Relaxed structures: Im-3m Na(110) on P63/mmc Zn(0001)

4 cells of Na(110) on 8 of Zn(0001), with [1-11] along [5-4-10]; the film is strained by +1.0% and −4.3% in the plane and +1.3% along its normal. The learned potential PET-MAD placed the film on the substrate, for up to three pairs of terminations. DFT then relaxed up to 6 Å on each side of the interface, with the rest of the substrate held and the rest of the film rigid, and the same atoms of each slab alone.

The interface (Na16Zn40), relaxed in r2SCAN+rVV10:
56
Lattice="-1.3139 6.8271 0 -6.5694 -2.2757 0 0 0 34.56" pbc="T T F"
Zn -5.263 -1.517 6.876
Zn -6.577 0.759 6.876
Zn -3.95 0.759 6.876
Zn -1.322 0.759 6.876
Zn -5.263 3.034 6.876
Zn -2.636 3.034 6.876
Zn -3.95 5.31 6.876
Zn -1.322 5.31 6.876
Zn -6.574 -0.759 9.254
Zn -3.947 -0.759 9.254
Zn -5.26 1.516 9.254
Zn -2.633 1.516 9.254
Zn -6.574 3.792 9.254
Zn -3.947 3.792 9.254
Zn -1.319 3.792 9.254
Zn -2.633 6.068 9.254
Zn -5.255 -1.517 11.55
Zn -6.569 0.759 11.55
Zn -3.942 0.759 11.55
Zn -1.314 0.759 11.55
Zn -5.255 3.034 11.55
Zn -2.628 3.034 11.55
Zn -3.942 5.31 11.55
Zn -1.314 5.31 11.55
Zn -6.582 -0.753 13.824
Zn -2.652 1.517 13.823
Zn -1.325 3.817 13.844
Zn -3.953 -0.752 13.871
Zn -5.266 1.532 13.861
Zn -6.587 3.795 13.88
Zn -3.965 3.811 13.863
Zn -2.642 6.062 13.869
Zn -1.311 0.762 16.15
Zn -2.647 3.036 16.125
Zn -5.272 -1.492 16.21
Zn -6.602 0.782 16.185
Zn -3.939 0.764 16.314
Zn -5.266 3.036 16.334
Zn -3.961 5.306 16.389
Zn -1.329 5.321 16.475
Na -1.991 0.273 18.996
Na -5.58 0.9 18.996
Na -2.639 3.704 18.997
Na -6.241 4.308 19.035
Na -0.496 1.729 21.834
Na -4.113 2.303 21.846
Na -1.158 5.14 21.841
Na -3.454 -1.109 21.854
Na -1.968 0.302 24.767
Na -5.582 0.871 24.767
Na -2.625 3.716 24.767
Na -6.238 4.285 24.767
Na -3.442 -1.117 27.702
Na -0.486 1.727 27.702
Na -4.099 2.296 27.702
Na -1.143 5.141 27.702

The strained slab of Im-3m Na(110) alone (Na16), relaxed in r2SCAN+rVV10:
16
Lattice="-1.3139 6.8271 0 -6.5694 -2.2757 0 0 0 22.4" pbc="T T F"
Na -1.971 0.305 6.854
Na -5.581 0.885 6.85
Na -2.624 3.72 6.859
Na -6.242 4.298 6.864
Na -3.448 -1.106 9.674
Na -0.493 1.735 9.667
Na -4.11 2.305 9.672
Na -1.152 5.148 9.675
Na -1.967 0.311 12.684
Na -5.58 0.88 12.684
Na -2.624 3.724 12.684
Na -6.237 4.293 12.684
Na -3.441 -1.109 15.619
Na -0.484 1.736 15.619
Na -4.098 2.305 15.619
Na -1.141 5.149 15.619
